Relaxed point defects in In2O3 (R-3c)

Each is one defect in a periodic cell, named by the atoms that it adds and removes. Nearby atoms may have rearranged, and its site needn't be the most stable one. Unless it was free, the lattice is the bulk crystal's, which may come from another functional.

One O vacancy (In32O47), relaxed in r2SCAN:
79
Lattice="5.5077 9.5396 0 0 -19.0791 0 0 6.3597 -9.7076" pbc="T T T"
In 0.007 -9.539 -9.364
In 2.743 -4.794 -9.37
In 2.762 4.76 -9.368
In 5.496 9.536 -9.356
O 1.109 -11.154 -8.477
O 0.83 -7.783 -8.493
O 3.878 -6.366 -8.476
O 0.815 -4.949 -8.501
O 3.532 -3.013 -8.5
O 1.128 -1.583 -8.493
O 3.582 -0.185 -8.483
O 0.822 1.765 -8.493
O 3.883 3.171 -8.504
O 0.828 4.607 -8.471
O 3.581 6.512 -8.498
O 3.576 9.312 -8.459
In 5.445 -3.183 -7.686
In 2.768 -7.997 -7.621
In 0.014 -3.176 -7.627
In 2.762 1.591 -7.627
In 0.011 -6.36 -6.937
In 2.758 -1.577 -6.927
In 0.013 3.172 -6.929
In 2.709 7.805 -6.84
O 1.956 -9.401 -6.06
O 1.953 -6.548 -6.072
O 4.747 -4.561 -6.06
O 1.664 -3.18 -6.067
O 4.747 -1.799 -6.074
O 1.953 0.188 -6.063
O 4.4 1.587 -6.076
O 1.956 3.041 -6.075
O 4.721 4.949 -6.071
O 4.721 7.771 -6.064
O 4.4 11.132 -6.059
In 2.709 4.914 -5.295
In 0.013 -9.532 -5.206
In 2.758 -4.782 -5.208
In 0.011 0.001 -5.198
In 2.762 -7.951 -4.507
In 0.014 -3.183 -4.508
In 2.768 1.637 -4.514
In 5.445 -3.177 -4.449
O 1.109 -14.285 -3.658
O 0.828 -10.967 -3.664
O 3.582 -6.174 -3.651
O 3.878 0.007 -3.658
O 3.576 3.407 -3.676
O 3.883 -9.531 -3.631
O 0.822 -8.125 -3.642
O 1.128 -4.776 -3.641
O 3.532 -3.347 -3.634
O 0.815 -1.41 -3.634
O 0.83 1.423 -3.642
O 3.581 6.207 -3.636
In 0.007 -15.9 -2.771
In 2.762 -11.119 -2.767
In 2.743 -1.565 -2.765
In 5.496 3.184 -2.779
In 2.744 -4.77 -2.077
In 0.005 0.006 -2.079
In 5.503 0.006 -2.087
In 2.761 4.768 -2.112
O 1.938 -12.551 -1.224
O 1.931 -9.719 -1.221
O 4.689 -7.774 -1.205
O 1.628 -6.36 -1.213
O 4.689 -4.946 -1.221
O 1.931 -3.001 -1.206
O 4.392 -1.599 -1.233
O 1.938 -0.169 -1.203
O 4.685 1.768 -1.221
O 1.64 3.18 -1.213
O 4.685 4.592 -1.206
O 4.392 7.958 -1.194
In 2.744 -7.949 -0.35
In 0.005 -12.726 -0.348
In 2.761 1.592 -0.315
In 5.503 6.354 -0.34
